Relaxed crystal structures

CdAlSbS (Cc), relaxed in r2SCAN+rVV10:
{"group": "Cc", "cell": {"a": 8.487, "b": 8.527, "c": 7.109, "beta": 124.48}, "sites": [["Cd", "4a", 0, 0.1336, 0], ["Al", "4a", 0.0226, 0.3914, 0.494], ["Sb", "4a", 0.1508, 0.1396, 0.7456], ["S", "4a", 0.1205, 0.3958, 0.2455]]}

ZnAlAsS (Pmn21), relaxed in r2SCAN+rVV10:
{"group": "Pmn2_1", "cell": {"a": 3.917, "b": 15.562, "c": 5.515}, "sites": [["Zn", "2a", 0, 0.0603, 0.0179], ["Zn", "2a", 0, 0.8178, 0], ["Al", "2a", 0, 0.3041, -0.0225], ["Al", "2a", 0, 0.5642, -0.0328], ["S", "2a", 0, 0.9419, 0.7567], ["S", "2a", 0, 0.179, 0.7502], ["As", "2a", 0, 0.6962, 0.7317], ["As", "2a", 0, 0.4328, 0.7253]]}

ZnAlAsS (Pmn21), relaxed in r2SCAN+rVV10:
{"group": "Pmn2_1", "cell": {"a": 3.915, "b": 31.141, "c": 5.52}, "sites": [["Zn", "2a", 0, 0.0301, 0.015], ["Zn", "2a", 0, 0.9107, 0.0154], ["Zn", "2a", 0, 0.1495, 0.0172], ["Zn", "2a", 0, 0.7895, 0.0001], ["Al", "2a", 0, 0.2715, -0.0227], ["Al", "2a", 0, 0.663, -0.033], ["Al", "2a", 0, 0.4015, -0.0314], ["Al", "2a", 0, 0.5323, -0.0313], ["S", "2a", 0, 0.9704, 0.7568], ["S", "2a", 0, 0.0899, 0.7568], ["S", "2a", 0, 0.8513, 0.7564], ["S", "2a", 0, 0.2089, 0.7502], ["As", "2a", 0, 0.7289, 0.7314], ["As", "2a", 0, 0.3359, 0.7251], ["As", "2a", 0, 0.5976, 0.7252], ["As", "2a", 0, 0.467, 0.7252]]}
